Relaxed structures: SrAuIn2Ge

In SrAuIn2Ge, one Sr atom in 5 was replaced by Na, Y or Hf. All runs used one cell of 25 atoms, in which the atoms and the lattice relaxed.

SrAuIn2Ge (I4mm), relaxed in PBEsol (VASP):
{"group": "I4mm", "cell": {"a": 4.517, "c": 11.799}, "sites": [["Au", "2a", 0, 0, 0.6124], ["Ge", "2a", 0, 0, 0.4008], ["In", "4b", 0, 0.5, 0.25], ["Sr", "2a", 0, 0, 0.9996]]}

Na substituting for Sr in SrAuIn2Ge (I4mm), 1 in 5, relaxed in PBEsol (VASP):
{"group": "I4", "cell": {"a": 10.06, "c": 11.838}, "sites": [["Au", "2a", 0, 0, 0.3904], ["Au", "8c", 0.1018, 0.3021, 0.8891], ["Ge", "2a", 0, 0, 0.6021], ["Ge", "8c", 0.0995, 0.2988, 0.1], ["In", "4b", 0, 0.5, 0.2486], ["In", "8c", 0.0996, 0.8016, 0.2482], ["In", "8c", 0.0998, 0.7993, 0.7521], ["Na", "2a", 0, 0, 0.9876], ["Sr", "8c", 0.1015, 0.3005, 0.5004]]}

Y substituting for Sr in SrAuIn2Ge (I4mm), 1 in 5, relaxed in PBEsol (VASP):
{"group": "I4", "cell": {"a": 10.035, "c": 11.767}, "sites": [["Au", "2a", 0, 0, 0.3879], ["Au", "8c", 0.0969, 0.2926, 0.8879], ["Ge", "2a", 0, 0, 0.5977], ["Ge", "8c", 0.0967, 0.2944, 0.0984], ["In", "4b", 0, 0.5, 0.2525], ["In", "8c", 0.1, 0.8007, 0.7471], ["In", "8c", 0.1007, 0.8001, 0.2513], ["Sr", "8c", 0.099, 0.3009, 0.5011], ["Y", "2a", 0, 0, 0.0022]]}

Hf substituting for Sr in SrAuIn2Ge (I4mm), 1 in 5, relaxed in PBEsol (VASP):
{"group": "I4", "cell": {"a": 9.963, "c": 11.833}, "sites": [["Au", "2a", 0, 0, 0.3911], ["Au", "8c", 0.0921, 0.2883, 0.8863], ["Ge", "2a", 0, 0, 0.5985], ["Ge", "8c", 0.0909, 0.2817, 0.0948], ["Hf", "2a", 0, 0, 0.0292], ["In", "4b", 0, 0.5, 0.2493], ["In", "8c", 0.1012, 0.8002, 0.2552], ["In", "8c", 0.1029, 0.7988, 0.7422], ["Sr", "8c", 0.0983, 0.3023, 0.5011]]}
